Relaxed structures: P42/mnm ZnF2(110) on F-43m CuI(110)

4 cells of ZnF2(110) on 3 of CuI(110), with [001] along [001]; the film is strained by −4.2% and −4.5% in the plane and +3.1% along its normal. The learned potential PET-MAD placed the film on the substrate, for up to three pairs of terminations. DFT then relaxed up to 6 Å on each side of the interface, with the rest of the substrate held and the rest of the film rigid, and the same atoms of each slab alone.

The interface (27 Cu, 96 F, 27 I and 48 Zn atoms), relaxed in r2SCAN+rVV10:
198
Lattice="0 5.9851 0 -12.6964 0 0 0 0 53.76" pbc="T T F"
I -10.597 1.431 7.344
I -6.365 1.431 7.344
I -2.132 1.431 7.344
Cu -8.482 0.667 8.535
Cu -4.25 0.667 8.535
Cu -0.018 0.667 8.535
Cu -10.559 2.717 9.527
Cu -6.327 2.717 9.527
Cu -2.095 2.717 9.527
I -12.683 4.346 9.658
I -8.451 4.346 9.658
I -4.219 4.346 9.658
Cu -12.69 5.941 11.66
Cu -8.458 5.941 11.66
Cu -4.226 5.941 11.66
I -10.576 1.448 11.782
I -6.344 1.448 11.782
I -2.112 1.448 11.782
Cu -10.58 2.993 13.856
Cu -6.348 2.993 13.856
Cu -2.116 2.993 13.856
I -8.464 4.489 13.856
I -4.232 4.489 13.856
I 0 4.489 13.856
Cu -8.464 0 15.972
Cu -4.232 0 15.972
Cu 0 0 15.972
I -10.58 1.496 15.972
I -6.348 1.496 15.972
I -2.116 1.496 15.972
Cu -10.58 2.993 18.088
Cu -6.348 2.993 18.088
Cu -2.116 2.993 18.088
I -8.464 4.489 18.088
I -4.232 4.489 18.088
I 0 4.489 18.088
Cu -12.675 0.034 20.228
I -10.537 1.477 20.208
I -6.39 1.493 20.227
I -2.138 1.453 20.151
Cu -4.283 5.983 20.216
Cu -8.457 5.888 20.281
I -12.681 4.365 22.201
Cu -2.146 2.936 22.26
I -4.267 4.428 22.276
Cu -10.563 2.851 22.408
Cu -6.383 2.896 22.414
I -8.487 4.459 22.448
Cu -12.688 0.541 23.433
Cu -4.242 0.503 23.711
Cu -8.492 0.245 24.306
I -2.069 1.553 24.403
I -10.7 1.51 24.602
I -6.321 1.558 24.611
F -8.636 5.49 26.624
F -8.75 2.482 26.713
F -2.828 5.413 26.82
F -3.441 2.47 27.056
F -0.465 3.892 27.549
F -0.456 0.987 27.565
F -6.531 3.897 27.61
F -6.595 1.027 27.786
Zn -8.637 0.988 27.916
Zn -8.607 3.982 27.87
Zn -2.439 0.939 27.966
F -10.685 4.007 27.974
Zn -2.438 3.952 28.02
F -10.68 0.893 28.081
Zn -11.861 2.448 28.054
Zn -5.232 2.454 28.138
Zn -12.037 5.434 28.133
Zn -5.602 5.438 28.31
F -4.26 0.807 28.755
F -4.269 4.084 28.8
F -2.087 2.433 29.345
F -8.61 2.485 29.344
F -8.529 5.44 29.298
F -1.96 5.445 29.375
F -12.005 2.451 30.037
F -5.799 2.447 30.126
F -12.024 5.43 30.083
F -5.973 5.436 30.229
F -10.017 0.928 31.254
F -10.02 3.97 31.271
F -3.665 0.933 31.354
Zn -2.406 2.44 31.405
Zn -8.77 2.451 31.375
F -3.66 3.95 31.373
Zn -8.697 5.438 31.376
Zn -2.371 5.436 31.394
Zn -11.92 0.952 31.461
Zn -5.601 0.963 31.479
Zn -11.924 3.934 31.47
Zn -5.597 3.925 31.48
F -1.139 3.922 31.544
F -7.533 0.981 31.622
F -1.134 0.962 31.552
F -7.529 3.915 31.634
F -11.906 2.442 32.807
F -5.558 2.442 32.807
F -11.906 5.435 32.807
F -5.558 5.435 32.807
F -8.737 2.443 33.478
F -2.388 2.443 33.478
F -8.737 5.435 33.478
F -2.388 5.435 33.478
Zn -8.735 0.948 34.849
F -6.82 0.939 34.846
Zn -2.387 0.948 34.849
F -0.471 0.939 34.846
Zn -11.909 2.441 34.849
Zn -5.561 2.441 34.849
Zn -8.735 3.941 34.849
F -6.82 3.932 34.846
Zn -2.387 3.941 34.849
F -0.471 3.932 34.846
Zn -11.909 5.434 34.849
Zn -5.561 5.434 34.849
F -10.65 0.949 34.852
F -4.302 0.949 34.852
F -10.65 3.942 34.852
F -4.302 3.942 34.852
F -8.732 2.442 36.221
F -2.384 2.442 36.221
F -8.732 5.435 36.221
F -2.384 5.435 36.221
F -11.911 2.443 36.891
F -5.562 2.443 36.891
F -11.911 5.435 36.891
F -5.562 5.435 36.891
Zn -11.909 0.948 38.263
F -9.994 0.939 38.26
F -7.476 0.949 38.265
Zn -5.561 0.948 38.263
F -3.646 0.939 38.26
F -1.128 0.949 38.265
Zn -8.735 2.441 38.263
Zn -2.387 2.441 38.263
Zn -11.909 3.941 38.263
F -9.994 3.932 38.26
F -7.476 3.942 38.265
Zn -5.561 3.941 38.263
F -3.646 3.932 38.26
F -1.128 3.942 38.265
Zn -8.735 5.434 38.263
Zn -2.387 5.434 38.263
F -11.906 2.442 39.635
F -5.558 2.442 39.635
F -11.906 5.435 39.635
F -5.558 5.435 39.635
F -8.737 2.443 40.305
F -2.388 2.443 40.305
F -8.737 5.435 40.305
F -2.388 5.435 40.305
F -6.781 0.944 41.506
F -0.433 0.944 41.506
F -6.781 3.937 41.506
F -0.433 3.937 41.506
Zn -8.705 0.946 41.623
Zn -2.357 0.946 41.623
Zn -8.705 3.939 41.623
Zn -2.357 3.939 41.623
Zn -11.906 2.441 41.752
Zn -5.558 2.441 41.752
Zn -11.906 5.433 41.752
Zn -5.558 5.433 41.752
F -10.621 0.944 41.856
F -4.272 0.944 41.856
F -10.621 3.936 41.856
F -4.272 3.936 41.856
F -8.508 2.44 42.972
F -2.16 2.44 42.972
F -8.508 5.433 42.972
F -2.16 5.433 42.972
F -12.194 2.441 43.782
F -5.846 2.441 43.782
F -12.194 5.434 43.782
F -5.846 5.434 43.782
F -9.975 0.947 44.72
F -3.627 0.947 44.72
F -9.975 3.939 44.72
F -3.627 3.939 44.72
Zn -8.732 2.442 44.933
Zn -2.384 2.442 44.933
Zn -8.732 5.435 44.933
Zn -2.384 5.435 44.933
Zn -11.941 0.947 45.233
Zn -5.593 0.947 45.233
Zn -11.941 3.939 45.233
Zn -5.593 3.939 45.233
F -7.622 0.945 45.57
F -1.274 0.945 45.57
F -7.622 3.938 45.57
F -1.274 3.938 45.57
F -11.591 2.444 46.391
F -5.243 2.444 46.391
F -11.591 5.437 46.391
F -5.243 5.437 46.391

The strained slab of P42/mnm ZnF2(110) alone (96 F and 48 Zn atoms), relaxed in r2SCAN+rVV10:
144
Lattice="0 5.9851 0 -12.6964 0 0 0 0 33.6" pbc="T T F"
F -8.696 5.43 6.946
F -9.065 2.437 6.969
F -2.625 5.431 7.022
F -3.344 2.439 7.246
F -0.442 1.021 7.845
F -0.441 3.855 7.844
F -6.597 1.048 7.864
F -6.597 3.828 7.864
Zn -8.666 0.954 8.12
Zn -8.666 3.921 8.12
Zn -2.44 0.93 8.234
Zn -2.44 3.947 8.234
F -10.711 0.852 8.427
Zn -11.828 2.438 8.411
Zn -5.229 2.438 8.384
F -10.712 4.024 8.427
Zn -12.104 5.431 8.458
Zn -5.755 5.431 8.557
F -4.313 0.766 8.903
F -4.312 4.11 8.901
F -8.583 2.438 9.583
F -2.146 2.439 9.61
F -8.442 5.431 9.569
F -1.975 5.431 9.633
F -12.047 2.439 10.365
F -5.749 2.438 10.377
F -12.074 5.431 10.402
F -5.929 5.431 10.493
F -10.017 0.917 11.517
F -10.017 3.96 11.517
F -3.665 0.926 11.581
Zn -8.768 2.439 11.63
F -3.665 3.951 11.581
Zn -8.691 5.431 11.62
Zn -2.412 2.439 11.672
Zn -2.368 5.431 11.66
Zn -11.923 0.946 11.761
Zn -5.595 0.96 11.754
F -1.147 0.961 11.838
Zn -11.923 3.932 11.761
Zn -5.595 3.918 11.753
F -1.147 3.917 11.838
F -7.524 0.973 11.888
F -7.524 3.905 11.888
F -11.906 2.439 13.08
F -5.558 2.439 13.08
F -11.906 5.432 13.08
F -5.558 5.432 13.08
F -8.736 2.439 13.751
F -2.388 2.439 13.751
F -8.736 5.432 13.751
F -2.388 5.432 13.751
F -10.65 0.946 15.125
Zn -8.735 0.945 15.123
F -6.819 0.936 15.119
F -4.302 0.946 15.125
Zn -2.387 0.945 15.123
F -0.471 0.936 15.119
Zn -11.909 2.438 15.122
Zn -5.561 2.438 15.122
F -10.65 3.938 15.125
Zn -8.735 3.938 15.123
F -6.819 3.929 15.119
F -4.302 3.938 15.125
Zn -2.387 3.938 15.123
F -0.471 3.929 15.119
Zn -11.909 5.43 15.122
Zn -5.561 5.43 15.122
F -8.732 2.439 16.494
F -2.384 2.439 16.494
F -8.732 5.432 16.494
F -2.384 5.432 16.494
F -11.91 2.439 17.164
F -5.562 2.439 17.164
F -11.91 5.432 17.164
F -5.562 5.432 17.164
Zn -11.909 0.945 18.536
F -9.994 0.936 18.533
F -7.476 0.946 18.538
Zn -5.561 0.945 18.536
F -3.645 0.936 18.533
F -1.128 0.946 18.538
Zn -8.735 2.438 18.536
Zn -2.386 2.438 18.536
Zn -11.909 3.938 18.536
F -9.994 3.929 18.533
F -7.476 3.938 18.538
Zn -5.561 3.938 18.536
F -3.645 3.929 18.533
F -1.128 3.938 18.538
Zn -8.735 5.43 18.536
Zn -2.386 5.43 18.536
F -11.906 2.439 19.908
F -5.558 2.439 19.908
F -11.906 5.432 19.908
F -5.558 5.432 19.908
F -8.736 2.439 20.578
F -2.388 2.439 20.578
F -8.736 5.432 20.578
F -2.388 5.432 20.578
F -6.781 0.941 21.779
F -0.433 0.941 21.779
F -6.781 3.934 21.779
F -0.433 3.934 21.779
Zn -8.705 0.943 21.896
Zn -2.356 0.943 21.896
Zn -8.705 3.935 21.896
Zn -2.356 3.935 21.896
Zn -11.906 2.438 22.025
Zn -5.558 2.438 22.025
Zn -11.906 5.43 22.025
Zn -5.558 5.43 22.025
F -10.62 0.94 22.13
F -4.272 0.94 22.13
F -10.62 3.933 22.13
F -4.272 3.933 22.13
F -8.508 2.437 23.245
F -2.16 2.437 23.245
F -8.508 5.429 23.245
F -2.16 5.429 23.245
F -12.194 2.438 24.055
F -5.845 2.438 24.055
F -12.194 5.43 24.055
F -5.845 5.43 24.055
F -9.975 0.943 24.993
F -3.627 0.943 24.993
F -9.975 3.936 24.993
F -3.627 3.936 24.993
Zn -8.732 2.439 25.206
Zn -2.384 2.439 25.206
Zn -8.732 5.431 25.206
Zn -2.384 5.431 25.206
Zn -11.941 0.943 25.506
Zn -5.593 0.943 25.506
Zn -11.941 3.936 25.506
Zn -5.593 3.936 25.506
F -7.621 0.942 25.843
F -1.273 0.942 25.843
F -7.621 3.934 25.843
F -1.273 3.934 25.843
F -11.591 2.441 26.664
F -5.243 2.441 26.664
F -11.591 5.434 26.664
F -5.243 5.434 26.664
